Relaxed structures from a DFT study of an interstitial O2 molecule in amorphous In-Zn oxide (In:Zn = 1:3)

They can include metastable forms and reference structures, such as a clean host or a free molecule. Learned potentials proposed many of the starting structures, and made any amorphous part.

A periodic cell (In18O81Zn54), relaxed in r2SCAN:
153
Lattice="12.4215 0 0 0 12.4215 0 0 0 12.4215" pbc="T T T"
In 9.267 1.067 0.102
Zn 7.331 4.184 0.115
O 3.223 7.329 0.185
Zn 1.289 7.764 0.165
O 10.379 6.605 0.292
Zn 4.799 11.16 0.263
O 0.924 9.833 0.505
O 1.783 4.544 0.61
In 3.8 5.21 0.556
O 5.941 0.385 0.664
O 0.308 0.668 0.719
Zn 10.566 4.609 0.67
Zn 0.957 2.581 0.779
O 5.424 9.252 0.822
O 10.4 11.807 0.762
In 4.541 1.892 1.014
In 2.005 12.073 1.439
O 7.638 7.004 1.544
O 8.098 10.663 1.523
O 8.746 4.292 1.587
O 2.613 1.715 1.657
O 11.822 3.61 1.788
O 5.127 3.726 1.771
O 0.522 7.098 1.819
Zn 11.031 7.483 1.833
Zn 6.158 5.789 2.038
O 8.704 1.17 2.125
In 4.012 8.313 2.064
In 7.112 8.941 2.114
O 3.815 11.252 2.108
Zn 7.188 12.331 2.14
Zn 11.585 0.548 2.192
In 0.81 5.138 2.419
Zn 9.865 10.785 2.409
O 4.312 6.261 2.488
Zn 0.575 9.397 2.471
O 11.04 9.267 2.625
Zn 8.764 5.888 2.812
Zn 8.36 2.929 2.902
O 2.327 8.686 3.194
O 1.115 11.242 3.244
Zn 2.128 2.253 3.529
O 2.407 4.234 3.501
O 10.384 6.561 3.463
Zn 4.99 3.071 3.551
O 5.605 8.647 3.65
Zn 4.454 12.307 3.624
O 0.3 1.63 3.692
O 10.705 12.074 3.673
O 8.285 8.889 3.826
Zn 11.446 3.098 3.874
O 7.109 5.746 3.889
O 6.415 12.002 3.888
O 6.835 2.52 4.048
O 3.852 1.611 4.195
Zn 3.803 5.54 4.218
Zn 2.622 10.379 4.173
Zn 9.393 0.796 4.363
O 12.384 4.73 4.399
O 9.634 2.766 4.493
In 10.153 8.506 4.54
Zn 0.142 12.337 4.602
Zn 1.682 7.782 4.834
Zn 5.947 10.263 4.787
Zn 6.774 4.258 5.034
In 7.13 7.58 5.057
O 12.192 8.046 5.128
O 4.163 11.039 5.131
O 4.812 4.207 5.18
Zn 11.362 6.153 5.171
Zn 6.635 0.973 5.284
Zn 1.603 4.403 5.359
O 2.605 6.31 5.668
O 9.12 7.046 5.926
O 2.013 9.426 5.936
Zn 3.99 2.584 6.021
O 8.433 0.488 6.054
O 10.315 9.923 6.08
O 7.079 9.609 6.254
O 2.204 3.012 6.431
In 12.384 9.757 6.42
O 0.308 11.842 6.415
O 5.714 6.907 6.582
In 9.253 2.781 6.723
O 5.412 1.485 6.802
O 11.258 2.432 6.794
O 7.432 3.835 6.78
Zn 3.467 10.396 6.791
In 8.728 10.899 6.944
Zn 3.77 7.363 6.995
O 11.796 5.879 7.053
Zn 11.585 0.664 7.416
Zn 6.558 5.446 7.59
Zn 1.179 5.939 7.729
Zn 11.7 4.003 7.829
In 9.691 6.462 7.835
O 4.5 9.09 7.843
In 6.489 8.474 8.056
Zn 1.7 2.536 8.213
Zn 4.388 0.604 8.337
In 6.595 2.451 8.296
O 9.841 4.417 8.33
O 10.215 11.864 8.306
O 3.185 11.534 8.374
O 2.457 7.097 8.47
O 0.292 9.802 8.483
O 7.667 6.778 8.576
Zn 1.256 11.703 8.557
O 8.603 2.116 8.732
O 0.548 1.079 8.758
O 0.922 4.297 8.815
O 7.901 9.986 8.818
O 3.409 2.12 9.087
O 5.888 4.291 9.098
O 6.09 0.666 9.398
O 10.462 7.548 9.406
Zn 1.024 8.298 9.397
Zn 4.037 10.104 9.493
Zn 11.257 10.659 9.481
Zn 9.329 0.54 9.616
Zn 6.899 11.327 9.871
Zn 4.265 3.667 9.997
Zn 9.126 8.798 9.96
O 5.461 7.48 10.06
In 9.471 3.596 10.259
Zn 6.593 5.858 10.343
In 3.422 7.144 10.436
O 2.588 9.136 10.366
O 0.307 11.573 10.593
Zn 12.387 1.142 10.713
O 3.218 5.075 10.778
O 0.725 6.924 10.85
O 5.405 10.509 10.782
Zn 2.946 1.364 10.888
O 10.477 1.668 10.866
In 1.064 4.58 10.927
Zn 11.16 6.562 10.899
O 10.392 9.952 11.032
O 8.319 5.254 11.08
O 8.235 12.157 11.101
O 1.328 2.456 11.236
O 11.263 4.538 11.174
Zn 6.423 1.283 11.269
Zn 1.889 10.634 11.315
O 4.673 2.337 11.441
Zn 6.03 8.729 11.455
O 7.975 8.665 11.559
O 7.919 2.531 11.687
O 3.062 12.082 11.897
Zn 8.819 10.49 12.102
Zn 8.514 6.891 12.222
Zn 11.754 10.833 12.231
O 5.838 5.441 12.324
